Relaxed structures from a DFT study of an adatom of Mg on free-standing monolayer h-BN

They can include metastable forms and reference structures, such as a clean host or a free molecule. Learned potentials proposed many of the starting structures, and made any amorphous part.

A slab (B81MgN81), relaxed in HSE06:
163
Lattice="22.4557 0 0 -11.2278 19.4472 0 0 0 16" pbc="T T F"
N 0.002 1.438 5.976
N 2.497 1.438 5.99
N 4.992 1.438 6.008
N 7.487 1.438 6.022
N 9.982 1.438 6.027
N 12.477 1.438 6.021
N 14.972 1.438 6.005
N 17.467 1.438 5.987
N 19.962 1.438 5.975
B -1.246 2.158 5.98
B 1.249 2.158 5.988
B 3.744 2.158 6.005
B 6.239 2.158 6.021
B 8.734 2.158 6.031
B 11.23 2.158 6.03
B 13.725 2.158 6.018
B 16.22 2.158 6.001
B 18.715 2.158 5.986
N -1.246 3.599 5.993
N 1.249 3.599 6.002
N 3.744 3.599 6.018
N 6.239 3.599 6.035
N 8.734 3.598 6.044
N 11.23 3.599 6.042
N 13.725 3.599 6.03
N 16.22 3.599 6.012
N 18.715 3.599 5.998
B -2.493 4.319 6.003
B 0.002 4.319 6.005
B 2.497 4.319 6.018
B 4.992 4.319 6.035
B 7.487 4.319 6.047
B 12.477 4.319 6.043
B 14.972 4.319 6.028
B 17.467 4.319 6.012
N -2.493 5.759 6.019
N 0.002 5.759 6.022
N 2.497 5.759 6.035
N 14.972 5.759 6.041
N 17.467 5.759 6.027
B -3.741 6.48 6.029
B -1.246 6.48 6.028
B 1.249 6.48 6.036
B 3.744 6.48 6.049
B 16.22 6.48 6.04
N -3.741 7.92 6.042
N -1.246 7.92 6.041
N 1.249 7.92 6.049
B -4.988 8.64 6.048
B -2.493 8.64 6.045
B 0.002 8.64 6.048
B -3.741 10.801 6.05
N -6.236 12.242 6.045
N -3.741 12.242 6.046
N -1.246 12.242 6.049
N 11.23 12.242 6.048
N 13.725 12.242 6.046
B -7.484 12.962 6.039
B -4.988 12.962 6.041
B -2.493 12.962 6.044
B 0.002 12.962 6.047
B 2.497 12.962 6.049
B 4.992 12.962 6.048
B 7.487 12.962 6.044
B 9.982 12.962 6.04
B 12.477 12.962 6.038
N -7.484 14.402 6.024
N -4.988 14.402 6.03
N -2.493 14.402 6.036
N 0.002 14.402 6.039
N 2.497 14.403 6.037
N 4.992 14.403 6.032
N 7.487 14.402 6.025
N 9.982 14.402 6.019
N 12.477 14.402 6.019
B -8.731 15.123 6.013
B -6.236 15.123 6.021
B -3.741 15.123 6.028
B -1.246 15.123 6.033
B 1.249 15.123 6.033
B 3.744 15.123 6.028
B 6.239 15.123 6.019
B 8.734 15.123 6.011
B 11.23 15.122 6.009
N -8.731 16.563 5.998
N -6.236 16.563 6.009
N -3.741 16.563 6.02
N -1.246 16.563 6.025
N 1.249 16.563 6.023
N 3.744 16.563 6.014
N 6.239 16.563 6.002
N 8.735 16.563 5.992
N 11.23 16.563 5.99
B -9.978 17.283 5.987
B -7.483 17.284 5.999
B -4.988 17.284 6.012
B -2.493 17.284 6.021
B 0.002 17.284 6.022
B 2.497 17.284 6.015
B 4.992 17.284 6.003
B 7.487 17.283 5.99
B 9.982 17.283 5.982
N -9.979 18.724 5.977
N -7.483 18.724 5.994
N -4.988 18.724 6.009
N -2.493 18.724 6.018
N 0.002 18.724 6.019
N 2.497 18.724 6.01
N 4.992 18.724 5.994
N 7.487 18.724 5.979
N 9.982 18.724 5.97
B -11.226 19.445 5.973
B -8.731 19.445 5.986
B -6.236 19.444 6.003
B -3.741 19.444 6.016
B -1.246 19.444 6.021
B 1.249 19.444 6.016
B 3.744 19.444 6.002
B 6.239 19.444 5.986
B 8.734 19.445 5.973
B 9.982 4.319 6.05
N 4.992 5.759 6.05
N 7.487 5.759 6.061
N 9.982 5.759 6.063
N 12.477 5.759 6.056
B 6.239 6.48 6.062
B 8.734 6.479 6.068
B 11.23 6.48 6.065
B 13.725 6.48 6.054
N 3.744 7.92 6.061
N 6.239 7.92 6.071
N 8.734 7.92 6.075
N 11.23 7.92 6.071
N 13.725 7.92 6.062
N 16.22 7.92 6.05
B 2.497 8.64 6.058
B 4.992 8.64 6.068
B 7.487 8.64 6.074
B 9.982 8.64 6.074
B 12.477 8.64 6.067
B 14.972 8.64 6.057
N -4.988 10.081 6.052
N -2.493 10.081 6.05
N 0.002 10.081 6.054
N 2.497 10.081 6.061
N 4.992 10.081 6.068
N 7.487 10.081 6.071
N 9.982 10.081 6.07
N 12.477 10.081 6.065
N 14.972 10.081 6.058
B -6.236 10.801 6.052
B -1.246 10.801 6.051
B 1.249 10.801 6.057
B 3.744 10.801 6.063
B 6.239 10.801 6.066
B 8.734 10.801 6.065
B 11.23 10.801 6.062
B 13.725 10.801 6.057
N 1.249 12.242 6.053
N 3.744 12.242 6.055
N 6.239 12.242 6.054
N 8.734 12.242 6.051
Mg 10.976 18.468 10.03

A slab (B81MgN81, charge +2), relaxed in rev-vdW-DF2:
163
Lattice="22.5838 0 0 -11.2919 19.5581 0 0 0 16" pbc="T T F"
B 10.039 0.002 6.942
B 12.544 0.002 6.942
N 10.038 1.45 6.94
N 12.546 1.45 6.941
B 11.292 2.175 6.935
N 8.784 3.622 6.944
N 11.292 3.622 6.931
N 13.8 3.622 6.944
B 10.039 4.347 6.932
B 12.545 4.347 6.932
N 7.529 5.795 6.94
N 10.038 5.795 6.93
N 12.546 5.795 6.931
N 15.055 5.795 6.941
B 3.767 6.521 6.949
B 6.276 6.52 6.941
B 8.784 6.518 6.934
B 11.292 6.517 6.932
B 13.8 6.518 6.935
B 16.307 6.52 6.943
N -3.765 7.967 6.932
N -1.255 7.966 6.928
N 1.255 7.966 6.928
N 3.765 7.967 6.931
N 6.274 7.967 6.934
N 8.783 7.967 6.939
N 11.292 7.967 6.943
N 13.801 7.967 6.941
N 16.31 7.967 6.936
B -5.02 8.692 6.932
B -2.51 8.693 6.923
B 0 8.693 6.919
B 2.51 8.693 6.922
B 5.02 8.692 6.93
B 7.529 8.689 6.941
B 15.055 8.689 6.942
N -5.02 10.141 6.932
N -2.51 10.141 6.915
N 0 10.14 6.908
N 2.51 10.141 6.914
N 5.02 10.141 6.93
B -3.764 10.864 6.923
B -1.255 10.865 6.908
B 1.255 10.865 6.908
B 3.764 10.864 6.922
B 6.273 10.861 6.949
N -3.766 12.315 6.928
N -1.255 12.315 6.908
N 1.255 12.315 6.908
N 3.766 12.315 6.927
B -2.509 13.038 6.919
B 0 13.039 6.908
B 2.509 13.038 6.918
N -2.511 14.489 6.928
N 0 14.488 6.914
N 2.511 14.489 6.927
B -1.254 15.212 6.923
B 1.254 15.213 6.922
N -1.255 16.662 6.931
N 1.255 16.662 6.931
B -2.506 17.387 6.95
B 0 17.386 6.931
B 2.506 17.387 6.95
N 0 18.835 6.935
B 7.536 0.004 6.982
B 15.048 0.004 6.982
N 7.53 1.45 6.979
N 15.054 1.45 6.98
B 6.283 2.179 7.002
B 8.787 2.176 6.952
B 13.797 2.176 6.952
B 16.3 2.179 7.003
N -1.257 3.62 7.03
N 1.257 3.62 7.029
N 3.767 3.622 7.018
N 6.276 3.623 6.979
N 16.308 3.623 6.98
N 18.817 3.622 7.019
B 7.532 4.348 6.952
B 15.051 4.348 6.953
B 0 4.353 7.004
B 2.517 4.353 7.004
B 5.026 4.351 6.982
B 17.558 4.351 6.983
B 20.067 4.353 7.005
N -2.511 5.794 6.968
N 0 5.792 6.966
N 2.511 5.794 6.967
N 5.02 5.795 6.955
N 17.563 5.795 6.957
B -1.256 6.521 6.952
B 1.256 6.521 6.951
B 18.816 6.521 6.951
B 10.037 8.687 6.951
B 12.546 8.687 6.952
N 7.529 10.14 6.955
N 10.037 10.138 6.978
N 12.546 10.138 6.979
N 15.055 10.14 6.956
B 8.782 10.857 6.981
B 11.292 10.854 7.002
B 13.801 10.857 6.982
B 16.311 10.861 6.95
N -6.275 12.314 6.967
N 6.275 12.314 6.966
N 8.784 12.312 7.016
N 13.8 12.312 7.017
B -5.018 13.036 6.952
B 5.018 13.036 6.95
B 7.526 13.028 7.003
B 15.058 13.028 7.004
N -7.53 14.486 7.029
N -5.021 14.489 6.965
N 5.021 14.489 6.964
N 7.53 14.486 7.028
B -6.268 15.208 7.003
B -3.761 15.212 6.951
B 3.761 15.212 6.951
B 6.268 15.208 7.002
N -6.273 16.663 7.029
N -3.764 16.662 6.967
N 3.764 16.662 6.967
N 6.273 16.663 7.028
B -5.009 17.388 7.004
B 5.009 17.388 7.004
N -5.017 18.836 7.018
N -2.509 18.835 6.956
N 2.509 18.835 6.956
N 5.017 18.836 7.018
B 5.035 0.008 7.066
B 17.548 0.008 7.067
N 2.512 1.449 7.134
N 20.071 1.449 7.134
N 0 1.452 7.093
N 5.022 1.451 7.055
N 17.562 1.451 7.055
B 1.268 2.19 7.081
B 3.779 2.183 7.067
B 18.804 2.183 7.067
B 21.316 2.19 7.082
N 11.292 12.31 7.054
B 10.036 13.02 7.065
B 12.548 13.02 7.066
N 10.038 14.484 7.133
N 12.545 14.484 7.133
B 8.774 15.192 7.08
B 13.809 15.192 7.081
N -8.779 16.658 7.093
N 8.779 16.659 7.092
B -7.507 17.388 7.081
B 7.506 17.388 7.081
N -7.526 18.836 7.134
N 7.526 18.836 7.134
B 0 0.041 7.164
B 2.543 0.019 7.202
B 20.041 0.019 7.202
B 11.292 15.173 7.201
B -10.001 17.364 7.164
B 10.001 17.364 7.164
N 11.292 16.664 7.331
N -10.041 18.832 7.331
N 10.041 18.832 7.331
Mg 11.292 18.109 9.092

A slab (B81MgN81, charge +1, net moment 1 μB), relaxed in rev-vdW-DF2:
163
Lattice="22.5838 0 0 -11.2919 19.5581 0 0 0 16" pbc="T T F"
N 1.255 12.315 6.846
B 0 13.039 6.849
B 2.509 13.039 6.848
B 7.534 0.003 6.918
B 10.039 0.002 6.881
B 12.545 0.002 6.876
B 15.05 0.003 6.905
N 7.529 1.45 6.917
N 10.038 1.45 6.881
N 12.546 1.45 6.879
N 15.055 1.45 6.91
B 6.281 2.177 6.936
B 8.786 2.176 6.894
B 11.292 2.175 6.876
B 13.798 2.176 6.891
B 16.304 2.177 6.933
N 6.275 3.623 6.92
N 8.784 3.623 6.886
N 11.292 3.622 6.874
N 13.801 3.623 6.889
N 16.309 3.623 6.924
B 5.024 4.35 6.925
B 7.532 4.348 6.895
B 10.039 4.347 6.875
B 12.546 4.347 6.878
B 15.052 4.348 6.902
B 17.56 4.35 6.933
B 2.515 4.352 6.948
N -2.51 5.794 6.931
N 0 5.793 6.928
N 2.511 5.794 6.921
N 5.02 5.795 6.903
N 7.529 5.795 6.882
N 10.038 5.795 6.872
N 12.546 5.795 6.877
N 15.055 5.795 6.895
N 17.564 5.795 6.918
B -3.767 6.521 6.916
B -1.256 6.522 6.917
B 1.256 6.522 6.911
B 3.767 6.521 6.9
B 6.276 6.52 6.884
B 8.784 6.519 6.873
B 11.292 6.518 6.874
B 13.8 6.519 6.885
B 16.308 6.52 6.902
N -3.765 7.968 6.899
N -1.255 7.967 6.894
N 1.255 7.967 6.886
N 3.765 7.968 6.878
N 6.274 7.968 6.872
N 8.783 7.968 6.873
N 11.292 7.967 6.88
N 13.801 7.968 6.889
N 16.31 7.968 6.896
B -5.02 8.692 6.895
B -2.51 8.693 6.889
B 0 8.693 6.88
B 2.51 8.693 6.872
B 5.02 8.692 6.869
B 7.529 8.69 6.872
B 10.038 8.689 6.881
B 12.546 8.689 6.89
B 15.055 8.69 6.895
N -5.019 10.141 6.891
N -2.51 10.141 6.876
N 0 10.141 6.862
N 2.51 10.141 6.856
N 5.02 10.141 6.861
N 7.529 10.141 6.876
N 10.038 10.14 6.896
N 12.546 10.14 6.907
N 15.055 10.14 6.903
B -6.273 10.863 6.901
B -3.764 10.865 6.882
B -1.255 10.866 6.863
B 1.255 10.866 6.853
B 3.764 10.865 6.855
B 6.273 10.863 6.87
B 8.783 10.86 6.894
B 11.292 10.858 6.915
B 13.802 10.859 6.914
N -6.274 12.314 6.911
N -3.765 12.315 6.881
N -1.255 12.315 6.857
N 3.765 12.315 6.853
N 6.275 12.314 6.877
N 8.784 12.313 6.914
N 11.292 12.312 6.946
N 13.8 12.313 6.936
B -7.526 13.032 6.931
B -5.017 13.037 6.899
B -2.509 13.039 6.869
B 5.018 13.037 6.867
B 7.526 13.032 6.902
B 10.036 13.026 6.947
N -7.529 14.487 6.945
N -5.02 14.489 6.907
N -2.51 14.489 6.873
N 0 14.488 6.851
N 2.51 14.489 6.852
N 5.021 14.489 6.875
N 7.529 14.487 6.917
B -6.269 15.21 6.932
B -3.762 15.212 6.894
B -1.254 15.213 6.863
B 1.254 15.213 6.853
B 3.762 15.212 6.868
B 6.269 15.21 6.901
B 8.777 15.199 6.949
N -6.273 16.662 6.948
N -3.764 16.662 6.905
N -1.255 16.662 6.869
N 1.255 16.662 6.86
N 3.764 16.662 6.882
N 6.273 16.662 6.921
B -5.011 17.387 6.933
B -2.506 17.387 6.889
B 0 17.387 6.866
B 2.507 17.387 6.874
B 5.012 17.387 6.909
N -5.017 18.835 6.944
N -2.509 18.835 6.895
N 0 18.835 6.871
N 2.509 18.835 6.883
N 5.018 18.835 6.925
B 0 0.027 7.009
B 2.531 0.013 7.05
B 5.03 0.006 6.976
B 17.554 0.006 6.962
B 20.053 0.013 7.04
N 2.511 1.449 7.019
N 20.073 1.449 7.014
N 0 1.452 6.987
N 5.021 1.45 6.973
N 17.563 1.45 6.965
B -1.263 2.185 6.989
B 1.263 2.185 6.99
B 3.775 2.18 6.982
B 18.809 2.18 6.979
N -1.256 3.622 6.968
N 1.256 3.622 6.967
N 3.766 3.622 6.954
N 18.818 3.622 6.958
B -2.514 4.352 6.953
B 0 4.352 6.953
B 12.548 13.026 6.959
N 10.038 14.486 6.984
N 12.546 14.486 6.995
B -8.777 15.199 6.969
B 11.292 15.187 7.027
N -8.78 16.659 6.973
N 8.78 16.659 6.955
B -10.014 17.372 7.002
B -7.514 17.386 6.976
B 7.514 17.386 6.955
B 10.014 17.372 6.993
N -7.527 18.835 7.012
N 7.527 18.835 6.996
N 11.292 16.665 7.1
N -10.042 18.831 7.113
N 10.041 18.831 7.107
Mg 11.283 18.097 9.154

A slab (B81MgN81), relaxed in rev-vdW-DF2:
163
Lattice="22.5838 0 0 -11.2919 19.5581 0 0 0 16" pbc="T T F"
B 0.001 0 6.202
B 2.51 0 6.226
B 5.019 0 6.241
B 7.528 0 6.247
B 10.037 0 6.247
B 12.547 0 6.244
B 15.056 0 6.238
B 17.565 0 6.224
B 20.074 0 6.201
N 0 1.449 6.203
N 2.509 1.449 6.228
N 5.019 1.449 6.241
N 7.528 1.449 6.246
N 10.037 1.449 6.246
N 12.547 1.449 6.243
N 15.056 1.449 6.238
N 17.565 1.449 6.226
N 20.074 1.449 6.203
B -1.255 2.174 6.208
B 1.255 2.174 6.221
B 3.764 2.173 6.237
B 6.273 2.173 6.244
B 8.783 2.173 6.246
B 11.292 2.173 6.244
B 13.801 2.173 6.241
B 16.31 2.173 6.234
B 18.819 2.174 6.219
N -1.255 3.622 6.223
N 1.255 3.622 6.231
N 3.764 3.622 6.241
N 6.273 3.622 6.245
N 8.783 3.622 6.245
N 11.292 3.622 6.243
N 13.801 3.622 6.241
N 16.31 3.622 6.237
N 18.82 3.622 6.229
B -2.509 4.346 6.231
B 0 4.346 6.232
B 2.51 4.346 6.239
B 5.019 4.346 6.244
B 7.528 4.346 6.245
B 10.037 4.346 6.244
B 12.546 4.346 6.242
B 15.056 4.346 6.241
B 17.565 4.346 6.237
N -2.509 5.795 6.241
N 0 5.795 6.242
N 2.509 5.795 6.245
N 5.019 5.795 6.246
N 7.528 5.795 6.245
N 10.037 5.795 6.243
N 12.546 5.795 6.242
N 15.056 5.795 6.242
N 17.565 5.795 6.242
B -3.764 6.519 6.244
B -1.255 6.519 6.244
B 1.255 6.519 6.246
B 3.764 6.519 6.247
B 6.273 6.519 6.245
B 8.783 6.519 6.243
B 11.292 6.519 6.242
B 13.801 6.519 6.243
B 16.31 6.519 6.244
N -3.764 7.968 6.248
N -1.255 7.968 6.249
N 1.255 7.968 6.249
N 3.764 7.968 6.248
N 6.273 7.968 6.245
N 8.783 7.968 6.242
N 11.292 7.968 6.241
N 13.801 7.968 6.243
N 16.31 7.968 6.246
B -5.019 8.693 6.248
B -2.509 8.693 6.25
B 2.509 8.693 6.25
B 5.019 8.693 6.247
B 7.528 8.693 6.243
B 10.037 8.693 6.241
B 12.547 8.693 6.242
B 15.056 8.693 6.245
N -5.019 10.141 6.249
N 5.019 10.141 6.246
N 7.528 10.141 6.242
N 10.037 10.141 6.24
N 12.547 10.141 6.241
N 15.056 10.141 6.245
B -6.273 10.866 6.247
B 3.764 10.866 6.248
B 6.273 10.866 6.244
B 8.783 10.866 6.24
B 11.292 10.866 6.24
B 13.801 10.866 6.243
N -6.273 12.314 6.247
N 3.764 12.314 6.247
N 6.273 12.314 6.242
N 8.783 12.314 6.238
N 11.292 12.314 6.238
N 13.801 12.314 6.242
B -7.528 13.039 6.244
B -5.019 13.039 6.249
B 2.509 13.039 6.248
B 5.019 13.039 6.243
B 7.528 13.039 6.238
B 10.037 13.039 6.235
B 12.546 13.039 6.238
N -7.528 14.488 6.242
N -5.019 14.488 6.248
N 2.509 14.488 6.247
N 5.019 14.488 6.241
N 7.528 14.488 6.234
N 10.037 14.487 6.23
N 12.546 14.488 6.235
B -8.783 15.212 6.237
B -6.273 15.212 6.245
B -3.764 15.212 6.249
B 1.255 15.212 6.248
B 3.764 15.212 6.243
B 6.273 15.212 6.235
B 8.783 15.212 6.228
B 11.292 15.212 6.229
N -8.783 16.661 6.232
N -6.273 16.661 6.243
N -3.764 16.661 6.248
N -1.255 16.661 6.249
N 1.255 16.661 6.247
N 3.764 16.661 6.241
N 6.273 16.661 6.23
N 8.783 16.661 6.219
N 11.292 16.661 6.219
B -10.037 17.385 6.222
B -7.528 17.385 6.237
B -5.019 17.385 6.246
B -2.509 17.385 6.249
B 0 17.385 6.248
B 2.509 17.385 6.243
B 5.019 17.385 6.235
B 7.528 17.385 6.221
B 10.037 17.384 6.21
N -10.037 18.834 6.214
N -7.528 18.834 6.235
N -5.019 18.834 6.245
N -2.509 18.834 6.248
N 0 18.834 6.247
N 2.509 18.834 6.242
N 5.019 18.834 6.233
N 7.528 18.834 6.213
N 10.037 18.834 6.194
B 0 8.693 6.25
N -2.509 10.141 6.251
N 0 10.141 6.252
N 2.509 10.141 6.25
B -3.764 10.866 6.251
B -1.255 10.866 6.252
B 1.255 10.866 6.251
N -3.764 12.314 6.251
N -1.255 12.314 6.252
N 1.255 12.314 6.251
B -2.509 13.039 6.251
B 0 13.039 6.251
N -2.509 14.488 6.251
N 0 14.488 6.25
B -1.255 15.212 6.25
Mg 21.337 0.463 9.806
